Relaxed surfaces of BaAl2Te2Se2 (Cccm)

Miller indices refer to the conventional cell with roughly a = 6.5 Å, b = 11.8 Å, c = 11.8 Å. A slab's termination, or an adsorbate's site, needn't be the most stable one. Unless it was free, the lattice is the bulk crystal's, which may come from another functional.

A (011) slab (12 Al, 6 Ba, 12 Se and 12 Te atoms), relaxed in r2SCAN+rVV10:
42
Lattice="6.508 0 0 0 16.6587 0 0 0 26.9266" pbc="T T F"
Te 1.543 7.645 7.781
Te 1.711 15.974 7.781
Se 4.724 4.864 8.017
Se 5.038 13.193 8.017
Al 6.356 6.175 9.164
Al 3.406 14.504 9.164
Al 3.272 6.313 9.251
Al 6.491 14.642 9.251
Ba 3.338 2.003 9.41
Ba 6.424 10.333 9.41
Se 4.902 7.56 10.541
Se 4.86 15.889 10.541
Te 1.585 4.825 10.634
Te 1.669 13.155 10.634
Se 1.739 0.774 12.147
Te 4.862 3.518 12.107
Se 1.515 9.103 12.147
Te 4.9 11.847 12.107
Al 0.093 2.013 13.373
Al 3.161 10.342 13.373
Ba 0.049 6.241 13.463
Ba 3.205 14.57 13.463
Al 3.161 2.139 13.553
Al 0.093 10.469 13.553
Te 4.9 0.634 14.819
Se 1.515 3.378 14.78
Te 4.862 8.964 14.819
Se 1.739 11.708 14.78
Te 1.585 7.656 16.292
Te 1.669 15.985 16.292
Se 4.902 4.922 16.386
Se 4.86 13.251 16.386
Ba 6.424 2.149 17.517
Ba 3.338 10.478 17.517
Al 3.272 6.168 17.676
Al 6.491 14.498 17.676
Al 6.356 6.307 17.763
Al 3.406 14.636 17.763
Se 4.724 7.618 18.909
Se 5.038 15.947 18.909
Te 1.543 4.837 19.145
Te 1.711 13.166 19.145

A (001) slab (8 Al, 4 Ba, 8 Se and 8 Te atoms), relaxed in r2SCAN+rVV10:
28
Lattice="6.508 0 0 0 11.7759 0 0 0 27.5831" pbc="T T F"
Ba 0 0 8.572
Te 4.948 3.045 8.776
Te 1.56 8.731 8.776
Al 3.227 2.998 10.772
Al 0.119 3.139 10.842
Se 1.741 4.859 10.812
Se 4.767 6.917 10.812
Al 6.389 8.637 10.842
Al 3.281 8.778 10.772
Se 1.615 1.188 10.934
Se 4.893 10.588 10.934
Te 4.898 2.951 12.795
Te 1.61 8.825 12.795
Ba 3.254 5.888 13.726
Ba 0 0 13.857
Te 1.644 2.937 14.788
Te 4.864 8.839 14.788
Se 4.869 4.7 16.649
Se 1.639 7.076 16.649
Al 3.374 2.749 16.741
Al 3.135 9.027 16.741
Se 4.995 1.029 16.771
Al 6.481 2.89 16.811
Al 0.027 8.886 16.811
Se 1.513 10.747 16.771
Te 1.694 2.843 18.807
Te 4.814 8.933 18.807
Ba 3.254 5.888 19.011

A (023) slab (16 Al, 8 Ba, 16 Se and 16 Te atoms), relaxed in r2SCAN+rVV10 with the first 27 atoms held:
56
Lattice="6.508 0 0 3.254 21.2333 0 0 0 30.5278" pbc="T T F"
Se 8.236 13.789 12.209
Al 6.607 3.995 12.758
Te 4.881 11.147 12.826
Te 8.135 18.242 12.801
Al 3.155 4.161 12.869
Se 4.78 15.6 13.417
Ba 6.508 21.227 13.63
Se 1.526 5.621 13.843
Te 1.627 10.074 14.435
Al 6.409 17.061 14.392
Te 4.881 2.98 14.459
Al 3.353 17.226 14.502
Se 4.982 7.433 15.051
Ba 3.254 13.06 15.264
Se 4.982 18.687 15.477
Al 3.353 8.893 16.026
Te 1.627 1.906 16.069
Al 6.409 9.059 16.136
Te 8.135 16.046 16.093
Se 8.034 20.498 16.685
Ba 6.508 4.892 16.898
Se 4.78 10.519 17.11
Al 6.409 0.726 17.659
Te 1.627 7.878 17.727
Te 4.881 14.972 17.702
Al 3.353 0.891 17.77
Se 8.236 12.331 18.319
Te 1.807 0.045 7.685
Se 8.368 18.633 8.425
Ba 3.367 2.718 9.123
Te 4.862 13.289 9.438
Al 6.743 20.076 9.381
Al 3.331 20.238 9.395
Se 8.02 10.658 10.218
Se 4.972 0.467 10.476
Ba 3.212 16.163 10.552
Te 4.889 5.182 11.041
Al 3.158 12.143 11.109
Te 4.99 19.173 11.096
Al 6.583 12.319 11.191
Se 1.711 2.526 11.755
Ba 6.53 8.217 12.223
Ba 6.578 17.997 18.484
Se 4.98 2.36 18.626
Te 4.898 6.931 19.155
Al 6.587 13.781 19.349
Al 3.163 13.941 19.432
Te 4.879 20.918 19.352
Se 1.594 4.318 19.713
Ba 3.225 9.738 20.142
Se 8.03 15.461 20.274
Al 3.198 5.712 20.845
Al 6.606 5.795 20.906
Te 4.866 12.808 21.068
Se 1.704 7.383 21.765
Te 4.9 4.715 22.487

A (011) slab with O added as an adsorbate (8 Al, 4 Ba, 1 O, 8 Se and 8 Te atoms), relaxed in r2SCAN+rVV10 with the first 14 atoms held:
29
Lattice="6.508 0 0 0 16.6587 0 0 0 22.7619" pbc="T T F"
Te 1.515 7.64 6.506
Te 1.739 15.969 6.506
Se 4.684 4.823 6.734
Se 5.078 13.152 6.734
Al 6.322 6.144 7.852
Al 3.44 14.473 7.852
Al 3.234 6.278 7.955
Al 0.02 14.608 7.955
Ba 3.309 1.969 8.252
Ba 6.453 10.298 8.252
Se 4.875 7.529 9.248
Se 4.887 15.858 9.248
Te 1.54 4.793 9.324
Te 1.714 13.123 9.324
Se 1.476 0.786 10.74
Se 1.613 9.103 11.019
Te 4.952 11.863 10.955
Te 4.75 3.378 11.085
Ba 0.033 6.338 12.007
Ba 3.172 14.771 12.032
Al 2.928 1.945 12.286
Al 0.053 1.968 12.288
Al 3.256 10.369 12.305
Al 0.165 10.497 12.414
O 3.562 0.488 13.045
Se 1.509 3.383 13.517
Se 1.805 11.809 13.535
Te 4.971 8.976 13.741
Te 5.32 0.434 14.027

A (011) slab with O added as an adsorbate (8 Al, 4 Ba, 1 O, 8 Se and 8 Te atoms), relaxed in r2SCAN+rVV10 with the first 14 atoms held:
29
Lattice="6.508 0 0 0 16.6587 0 0 0 22.7619" pbc="T T F"
Te 1.515 7.64 6.506
Te 1.739 15.969 6.506
Se 4.684 4.823 6.734
Se 5.078 13.152 6.734
Al 6.322 6.144 7.852
Al 3.44 14.473 7.852
Al 3.234 6.278 7.955
Al 0.02 14.608 7.955
Ba 3.309 1.969 8.252
Ba 6.453 10.298 8.252
Se 4.875 7.529 9.248
Se 4.887 15.858 9.248
Te 1.54 4.793 9.324
Te 1.714 13.123 9.324
Te 4.693 11.962 10.75
Se 1.612 0.804 11.017
Te 4.788 3.564 10.951
Se 1.649 9.3 11.14
Ba 0.113 6.411 12.01
O 6.198 12.148 12.019
Ba 3.03 14.641 12.154
Al 6.477 2.06 12.302
Al 3.065 2.189 12.41
Al 3.381 10.38 12.434
Al 0.45 10.76 12.729
Se 1.423 3.514 13.523
Te 4.761 0.674 13.737
Te 5.194 9.104 13.79
Se 2.206 11.771 13.959

A (011) slab with O added as an adsorbate (8 Al, 4 Ba, 1 O, 8 Se and 8 Te atoms), relaxed in r2SCAN+rVV10 with the first 14 atoms held:
29
Lattice="6.508 0 0 0 16.6587 0 0 0 22.7619" pbc="T T F"
Te 1.515 7.64 6.506
Te 1.739 15.969 6.506
Se 4.684 4.823 6.734
Se 5.078 13.152 6.734
Al 6.322 6.144 7.852
Al 3.44 14.473 7.852
Al 3.234 6.278 7.955
Al 0.02 14.608 7.955
Ba 3.309 1.969 8.252
Ba 6.453 10.298 8.252
Se 4.875 7.529 9.248
Se 4.887 15.858 9.248
Te 1.54 4.793 9.324
Te 1.714 13.123 9.324
Se 2.097 8.967 10.689
Se 1.629 0.793 11.007
Te 4.799 3.544 10.952
Te 5.014 11.831 11.025
O 0.558 8.942 11.738
Ba 0.073 6.429 12.047
Ba 3.182 14.674 12.007
Al 6.497 2.048 12.302
Al 3.337 10.307 12.335
Al 3.08 2.173 12.41
Al 6.478 10.351 12.643
Se 1.443 3.484 13.537
Se 1.756 11.676 13.45
Te 4.783 0.655 13.735
Te 4.772 8.973 14.058

A (011) slab with S added as an adsorbate (8 Al, 4 Ba, 1 S, 8 Se and 8 Te atoms), relaxed in r2SCAN+rVV10 with the first 14 atoms held:
29
Lattice="6.508 0 0 0 16.6587 0 0 0 22.7619" pbc="T T F"
Te 1.515 7.64 6.506
Te 1.739 15.969 6.506
Se 4.684 4.823 6.734
Se 5.078 13.152 6.734
Al 6.322 6.144 7.852
Al 3.44 14.473 7.852
Al 3.234 6.278 7.955
Al 0.02 14.608 7.955
Ba 3.309 1.969 8.252
Ba 6.453 10.298 8.252
Se 4.875 7.529 9.248
Se 4.887 15.858 9.248
Te 1.54 4.793 9.324
Te 1.714 13.123 9.324
Te 4.815 3.52 10.949
Se 1.567 9.129 10.867
Se 1.646 0.767 11.022
Te 5.055 11.713 11.09
Ba 3.268 14.673 12.001
Ba 0.046 6.395 12.077
Al 3.293 10.146 12.21
Al 0.003 2.031 12.307
Al 3.092 2.164 12.415
Al 0.396 10.514 12.486
S 4.068 8.229 13.116
Se 1.452 3.475 13.535
Se 2.11 11.73 13.562
Te 4.795 0.656 13.756
Te 5.923 9.086 14.451

A (011) slab (8 Al, 4 Ba, 8 Se and 8 Te atoms), relaxed in r2SCAN+rVV10 with the first 14 atoms held:
28
Lattice="6.508 0 0 0 16.6587 0 0 0 22.7619" pbc="T T F"
Te 1.515 7.64 6.506
Te 1.739 15.969 6.506
Se 4.684 4.823 6.734
Se 5.078 13.152 6.734
Al 6.322 6.144 7.852
Al 3.44 14.473 7.852
Al 3.234 6.278 7.955
Al 0.02 14.608 7.955
Ba 3.309 1.969 8.252
Ba 6.453 10.298 8.252
Se 4.875 7.529 9.248
Se 4.887 15.858 9.248
Te 1.54 4.793 9.324
Te 1.714 13.123 9.324
Te 4.792 3.528 10.944
Te 4.972 11.862 10.937
Se 1.62 0.794 11.03
Se 1.639 9.12 11.016
Ba 0.055 6.348 12.016
Ba 3.19 14.681 12.023
Al 6.485 2.048 12.317
Al 3.278 10.375 12.305
Al 3.07 2.179 12.423
Al 0.186 10.505 12.406
Se 1.43 3.506 13.533
Se 1.825 11.831 13.523
Te 4.769 0.683 13.769
Te 4.999 9.013 13.757
